Relaxed crystal structures

Ca2P2Se6 (P21/c), relaxed in r2SCAN+rVV10:
{"group": "P2_1/n", "cell": {"a": 9.615, "b": 7.52, "c": 6.842, "beta": 92.08}, "sites": [["Ca", "4e", 0.2471, 0.3853, 0.9611], ["P", "4e", 0.0639, 0.3929, 0.4345], ["Se", "4e", 0.2653, 0.5128, 0.3764], ["Se", "4e", 0.949, 0.2975, 0.1726], ["Se", "4e", 0.0633, 0.1881, 0.6612]]}

Be7P2Se4 (P63/mmc), relaxed in r2SCAN+rVV10:
{"group": "P6_3/mmc", "cell": {"a": 3.613, "c": 36.235}, "sites": [["P", "2a", 0, 0, 0], ["Be", "4f", "1/3", "2/3", 0.0238], ["Se", "4f", "1/3", "2/3", 0.0848], ["Be", "4f", "2/3", "1/3", 0.1054], ["Se", "4f", "2/3", "1/3", 0.1669], ["Be", "4e", 0, 0, 0.1891], ["P", "2b", 0, 0, 0.25], ["Be", "2d", "2/3", "1/3", 0.25]]}

Be10P2Se7 (P3m1), relaxed in r2SCAN+rVV10:
{"group": "P3m1", "cell": {"a": 3.62, "c": 27.057}, "sites": [["P", "1a", 0, 0, 0], ["Be", "1b", "1/3", "2/3", 0.0318], ["Se", "1b", "1/3", "2/3", 0.1134], ["Be", "1c", "2/3", "1/3", 0.141], ["Se", "1c", "2/3", "1/3", 0.2234], ["Be", "1a", 0, 0, 0.251], ["Se", "1a", 0, 0, 0.3334], ["Be", "1b", "1/3", "2/3", 0.3631], ["P", "1b", "1/3", "2/3", 0.4446], ["Be", "1a", 0, 0, 0.4445], ["Be", "1b", "1/3", "2/3", 0.5262], ["Se", "1a", 0, 0, 0.5558], ["Be", "1a", 0, 0, 0.6382], ["Se", "1c", "2/3", "1/3", 0.6658], ["Be", "1c", "2/3", "1/3", 0.7481], ["Se", "1b", "1/3", "2/3", 0.776], ["Be", "1b", "1/3", "2/3", 0.8588], ["Se", "1c", "2/3", "1/3", 0.8865], ["Be", "1c", "2/3", "1/3", 0.9681]]}

Be10P2Se7 (I-4m2), relaxed in r2SCAN+rVV10:
{"group": "I-4m2", "cell": {"a": 3.616, "c": 46.427}, "sites": [["Be", "2a", 0, 0, 0], ["Be", "2b", 0, 0, 0.5], ["P", "4f", 0, 0.5, 0.0274], ["Be", "4e", 0, 0, 0.5553], ["Se", "4f", 0, 0.5, 0.5828], ["Be", "4e", 0, 0, 0.1107], ["Se", "4f", 0, 0.5, 0.1386], ["Be", "4e", 0, 0, 0.6664], ["Se", "4f", 0, 0.5, 0.6943], ["Be", "4e", 0, 0, 0.2221], ["Se", "2c", 0, 0.5, 0.25]]}

Be8P2Se5 (P42/nmc), relaxed in r2SCAN+rVV10:
{"group": "P4_2/nmc", "origin": 1, "cell": {"a": 3.62, "c": 36.024}, "sites": [["Se", "2a", 0, 0, 0], ["Be", "4d", 0, 0.5, 0.0359], ["Se", "4c", 0, 0, 0.5718], ["Be", "4d", 0, 0.5, 0.8923], ["Se", "4c", 0, 0, 0.1435], ["Be", "4d", 0, 0.5, 0.179], ["P", "4c", 0, 0, 0.7147], ["Be", "4d", 0, 0.5, 0.2524]]}

Mg2P2Se6 (R-3), relaxed in r2SCAN+rVV10:
{"group": "R-3", "cell": {"a": 6.394, "c": 20.235}, "sites": [["Mg", "6c", 0, 0, 0.1677], ["P", "6c", 0, 0, 0.4451], ["Se", "18f", 0.3299, 0.9949, 0.082]]}

Cu3PSe4 (Pmn21), relaxed in r2SCAN+rVV10:
{"group": "Pmn2_1", "cell": {"a": 7.633, "b": 6.634, "c": 6.353}, "sites": [["Cu", "4b", 0.2462, 0.3237, 0.01], ["Cu", "2a", 0, 0.1541, 0.4985], ["P", "2a", 0, 0.8273, 0], ["Se", "2a", 0, 0.8213, 0.3571], ["Se", "2a", 0, 0.1458, 0.8749], ["Se", "4b", 0.2434, 0.663, 0.8821]]}

Be10P2Se7 (P42/nmc), relaxed in r2SCAN+rVV10:
{"group": "P4_2/nmc", "origin": 1, "cell": {"a": 3.624, "c": 46.323}, "sites": [["Se", "2a", 0, 0, 0], ["Be", "4d", 0, 0.5, 0.0279], ["Se", "4c", 0, 0, 0.5558], ["Be", "4d", 0, 0.5, 0.9164], ["Se", "4c", 0, 0, 0.1115], ["Be", "4d", 0, 0.5, 0.1394], ["Se", "4c", 0, 0, 0.6672], ["Be", "4d", 0, 0.5, 0.8052], ["P", "4c", 0, 0, 0.2225], ["Be", "4d", 0, 0.5, 0.2482]]}

Be10P2Se7 (P3m1), relaxed in r2SCAN+rVV10:
{"group": "P3m1", "cell": {"a": 3.624, "c": 26.772}, "sites": [["P", "1a", 0, 0, 0], ["Be", "1b", "1/3", "2/3", 0.0362], ["Be", "1a", 0, 0, 0.0891], ["P", "1b", "1/3", "2/3", 0.1118], ["Be", "1b", "1/3", "2/3", 0.1929], ["Se", "1c", "2/3", "1/3", 0.221], ["Be", "1c", "2/3", "1/3", 0.3038], ["Se", "1a", 0, 0, 0.3321], ["Be", "1a", 0, 0, 0.4149], ["Se", "1b", "1/3", "2/3", 0.4432], ["Be", "1b", "1/3", "2/3", 0.526], ["Se", "1c", "2/3", "1/3", 0.5543], ["Be", "1c", "2/3", "1/3", 0.6372], ["Se", "1a", 0, 0, 0.6654], ["Be", "1a", 0, 0, 0.7483], ["Se", "1b", "1/3", "2/3", 0.7766], ["Be", "1b", "1/3", "2/3", 0.8594], ["Se", "1c", "2/3", "1/3", 0.8876], ["Be", "1c", "2/3", "1/3", 0.97]]}
